Relaxed crystal structures

BiMgVO5 (P21/c), relaxed in r2SCAN+rVV10:
{"group": "P2_1/c", "cell": {"a": 5.277, "b": 11.569, "c": 7.809, "beta": 113.11}, "sites": [["Bi", "4e", 0.0688, 0.0956, 0.1805], ["Mg", "4e", 0.4486, 0.079, 0.8237], ["V", "4e", 0.1909, 0.6495, 0.9742], ["O", "4e", 0.1508, 0.1735, 0.6284], ["O", "4e", 0.2363, 0.0266, 0.9829], ["O", "4e", 0.2609, 0.5734, 0.1762], ["O", "4e", 0.2961, 0.57, 0.826], ["O", "4e", 0.3284, 0.7141, 0.5153]]}

NaBi2VO6 (Cc), relaxed in r2SCAN+rVV10:
{"group": "Cc", "cell": {"a": 8.974, "b": 11.739, "c": 5.671, "beta": 87.65}, "sites": [["Bi", "4a", 0.989, 0.0932, 0.25], ["Bi", "4a", 0.3157, 0.102, 0.7593], ["Na", "4a", 0.7054, 0.1026, 0.7899], ["V", "4a", 0.5113, 0.1903, 0.3027], ["O", "4a", 0.1693, -0.0086, 0.0109], ["O", "4a", 0.8624, -0.0097, 0.0236], ["O", "4a", 0.5119, 0.0535, 0.3999], ["O", "4a", 0.5014, 0.1985, 1.0041], ["O", "4a", 0.359, 0.2485, 0.4511], ["O", "4a", 0.6666, 0.2613, 0.4035]]}

LiBi2VO6 (Cc), relaxed in r2SCAN+rVV10:
{"group": "Cc", "cell": {"a": 8.529, "b": 12.013, "c": 5.617, "beta": 86.45}, "sites": [["Bi", "4a", 0.989, 0.0998, 0.25], ["Bi", "4a", 0.3482, 0.0893, 0.7059], ["Li", "4a", 0.7844, 0.106, 0.7672], ["V", "4a", 0.5758, 0.1798, 0.2034], ["O", "4a", 0.1977, 0.0131, -0.0095], ["O", "4a", 0.8636, 0.0007, 0.0174], ["O", "4a", 0.4906, 0.0545, 0.3148], ["O", "4a", 0.5892, 0.1757, 0.9015], ["O", "4a", 0.4614, 0.2865, 0.2965], ["O", "4a", 0.7574, 0.2035, 0.3112]]}

KBi2VO6 (Cc), relaxed in r2SCAN+rVV10:
{"group": "Cc", "cell": {"a": 9.366, "b": 11.942, "c": 5.869, "beta": 84.74}, "sites": [["Bi", "4a", 0.989, 0.092, 0.25], ["Bi", "4a", 0.3033, 0.1005, 0.8053], ["K", "4a", 0.6921, 0.1171, 0.7761], ["V", "4a", 0.4889, 0.1986, 0.3396], ["O", "4a", 0.1724, -0.0062, 0.0826], ["O", "4a", 0.8783, 0.0108, 0.0047], ["O", "4a", 0.5101, 0.0637, 0.4114], ["O", "4a", 0.4525, 0.2147, 0.0642], ["O", "4a", 0.3465, 0.2422, 0.5264], ["O", "4a", 0.6346, 0.2796, 0.417]]}

KNaBi4V2O12 (P1), relaxed in r2SCAN+rVV10:
{"group": "P1", "cell": {"a": 7.571, "b": 7.511, "c": 5.767, "alpha": 86.99, "beta": 87.42, "gamma": 104.95}, "sites": [["Bi", "1a", 0.896, 0.082, 0.25], ["Bi", "1a", 0.074, 0.8939, 0.7484], ["Bi", "1a", 0.1979, 0.4085, 0.7847], ["Bi", "1a", 0.4047, 0.2113, 0.2866], ["K", "1a", 0.5711, 0.811, 0.7721], ["Na", "1a", 0.79, 0.6012, 0.2862], ["V", "1a", 0.2884, 0.6921, 0.3233], ["V", "1a", 0.6911, 0.3156, 0.8334], ["O", "1a", 0.1736, 0.1645, 0.0609], ["O", "1a", 0.1492, 0.1774, 0.5586], ["O", "1a", 0.8626, 0.8756, 0.0116], ["O", "1a", 0.874, 0.8583, 0.5017], ["O", "1a", 0.4414, 0.5754, 0.4028], ["O", "1a", 0.5809, 0.4657, 0.9376], ["O", "1a", 0.2477, 0.6798, 0.0381], ["O", "1a", 0.6751, 0.2935, 0.5436], ["O", "1a", 0.0943, 0.5881, 0.4988], ["O", "1a", 0.584, 0.1146, 0.9975], ["O", "1a", 0.3591, 0.919, 0.4104], ["O", "1a", 0.9179, 0.3708, 0.9187]]}

RbBi2VO6 (Cc), relaxed in r2SCAN+rVV10:
{"group": "Cc", "cell": {"a": 9.615, "b": 12.007, "c": 5.886, "beta": 84.97}, "sites": [["Bi", "4a", 0.989, 0.0907, 0.25], ["Bi", "4a", 0.293, 0.1015, 0.8068], ["Rb", "4a", 0.6803, 0.1183, 0.775], ["V", "4a", 0.474, 0.2051, 0.3372], ["O", "4a", 0.1688, -0.0067, 0.0813], ["O", "4a", 0.8815, 0.0116, 0.0024], ["O", "4a", 0.4976, 0.0696, 0.3908], ["O", "4a", 0.4221, 0.2256, 0.0726], ["O", "4a", 0.3445, 0.2454, 0.5428], ["O", "4a", 0.6201, 0.2854, 0.3983]]}

BaBiVO5 (Cm), relaxed in r2SCAN+rVV10:
{"group": "Cm", "cell": {"a": 13.531, "b": 5.731, "c": 7.153, "beta": 114.59}, "sites": [["Ba", "2a", 0.155, 0, 0.11], ["Bi", "2a", 0.8359, 0, 0.8759], ["Bi", "2a", 0.4959, 0, 0.2082], ["Ba", "2a", 0.4731, 0, 0.6641], ["V", "2a", 0.1563, 0, 0.6121], ["V", "2a", 0.8112, 0, 0.3357], ["O", "2a", 0.0483, 0, 0.3813], ["O", "2a", 0.8752, 0, 0.6014], ["O", "2a", 0.266, 0, 0.5544], ["O", "2a", 0.6708, 0, 0.2444], ["O", "4b", 0.1561, 0.2389, 0.7601], ["O", "4b", 0.8423, 0.243, 0.2352], ["O", "4b", 0.9651, 0.2582, -0.0268]]}

BaBiVO5 (P1), relaxed in r2SCAN+rVV10:
{"group": "P1", "cell": {"a": 7.328, "b": 5.765, "c": 7.163, "alpha": 85.02, "beta": 110.53, "gamma": 68.87}, "sites": [["Ba", "1a", 0.31, 0.845, 0.11], ["Ba", "1a", 0.9378, 0.5619, 0.6598], ["Bi", "1a", 0.678, 0.1581, 0.8737], ["Bi", "1a", 0.9931, 0.4567, 0.2103], ["V", "1a", 0.3179, 0.8551, 0.6158], ["V", "1a", 0.6173, 0.1959, 0.3311], ["O", "1a", 0.1068, -0.0004, 0.3812], ["O", "1a", 0.7472, 0.1154, 0.5965], ["O", "1a", 0.5319, 0.6939, 0.5637], ["O", "1a", 0.3421, 0.3304, 0.2438], ["O", "1a", 0.3467, 0.0834, 0.7521], ["O", "1a", 0.2806, 0.6475, 0.7682], ["O", "1a", 0.6786, 0.4162, 0.2198], ["O", "1a", 0.6843, 0.9287, 0.2438], ["O", "1a", 0.9471, 0.2805, 0.97], ["O", "1a", 0.9172, 0.7778, 0.9737]]}

SrBiVO5 (P1), relaxed in r2SCAN+rVV10:
{"group": "P1", "cell": {"a": 7.236, "b": 5.565, "c": 7.12, "alpha": 85.28, "beta": 109.87, "gamma": 67.28}, "sites": [["Sr", "1a", 0.305, 0.845, 0.105], ["Sr", "1a", 0.9542, 0.5843, 0.69], ["Bi", "1a", 0.6884, 0.2152, 0.8606], ["Bi", "1a", 0.9974, 0.4777, 0.2229], ["V", "1a", 0.3226, 0.8757, 0.6375], ["V", "1a", 0.6277, 0.1905, 0.3334], ["O", "1a", 0.1499, -0.016, 0.3815], ["O", "1a", 0.7879, 0.1371, 0.5889], ["O", "1a", 0.5816, 0.6832, 0.6564], ["O", "1a", 0.3553, 0.3665, 0.281], ["O", "1a", 0.305, 0.1375, 0.7514], ["O", "1a", 0.2713, 0.67, 0.7822], ["O", "1a", 0.6756, 0.3892, 0.1736], ["O", "1a", 0.6736, 0.8894, 0.2775], ["O", "1a", 0.9765, 0.2876, 0.9794], ["O", "1a", 0.9367, 0.8008, 0.9896]]}

CsBi2VO6 (Cc), relaxed in r2SCAN+rVV10:
{"group": "Cc", "cell": {"a": 9.954, "b": 12.11, "c": 5.845, "beta": 85.7}, "sites": [["Bi", "4a", 0.989, 0.0898, 0.25], ["Bi", "4a", 0.2788, 0.1046, 0.8019], ["Cs", "4a", 0.6631, 0.1157, 0.7795], ["V", "4a", 0.4585, 0.2119, 0.3245], ["O", "4a", 0.1628, -0.0065, 0.0725], ["O", "4a", 0.8849, 0.0121, -0.0024], ["O", "4a", 0.4787, 0.076, 0.3555], ["O", "4a", 0.3936, 0.2379, 0.07], ["O", "4a", 0.3445, 0.2491, 0.5489], ["O", "4a", 0.6064, 0.2883, 0.3684]]}

CsBi2VO6 (P21/m), relaxed in r2SCAN+rVV10:
{"group": "P2_1/m", "cell": {"a": 7.439, "b": 5.965, "c": 8.437, "beta": 104.21}, "sites": [["Cs", "2e", 0.2158, 0.25, 0.4334], ["Bi", "2e", 0.0899, 0.25, 0.9139], ["Bi", "2e", 0.6046, 0.25, 0.84], ["V", "2e", 0.7089, 0.25, 0.2671], ["O", "2e", 0.54, 0.25, 0.0725], ["O", "2e", 0.6085, 0.25, 0.4225], ["O", "4f", 0.158, 0.5159, 0.7225], ["O", "4f", 0.1739, 0.5265, 0.1133]]}

CsBi2VO6 (P-1), relaxed in r2SCAN+rVV10:
{"group": "P-1", "cell": {"a": 5.554, "b": 5.534, "c": 13.388, "alpha": 92.59, "beta": 74.75, "gamma": 88.28}, "sites": [["Cs", "2i", 0.8128, 0.7422, 0.372], ["Bi", "2i", 0.9362, 0.2493, 0.0974], ["Bi", "2i", 0.4628, 0.7562, 0.1005], ["V", "2i", 0.4011, 0.2122, 0.2771], ["O", "2i", 0.3573, 0.2097, 0.4044], ["O", "2i", 0.1436, 0.1366, 0.2371], ["O", "2i", 0.517, 0.4821, 0.2271], ["O", "2i", 0.6357, -0.0053, 0.2133], ["O", "2i", 0.2442, -0.0005, -0.0021], ["O", "2i", 0.2494, 0.4866, -0.0009]]}

CsBi2VO6 (Pca21), relaxed in r2SCAN+rVV10:
{"group": "Pca2_1", "cell": {"a": 12.145, "b": 10.302, "c": 6.046}, "sites": [["Bi", "4a", 0.8522, 0.7681, 0.25], ["Bi", "4a", 0.8458, 0.0584, 0.8911], ["Cs", "4a", 0.8537, 0.4485, 0.8467], ["V", "4a", 0.9309, 0.2149, 0.3832], ["O", "4a", 0.781, 0.9537, 0.1763], ["O", "4a", 0.7577, 0.6921, 0.9978], ["O", "4a", 0.7974, 0.1928, 0.4842], ["O", "4a", 0.9374, 0.2113, 0.1003], ["O", "4a", 0.0138, 0.0971, 0.4998], ["O", "4a", -0.0226, 0.3576, 0.476]]}
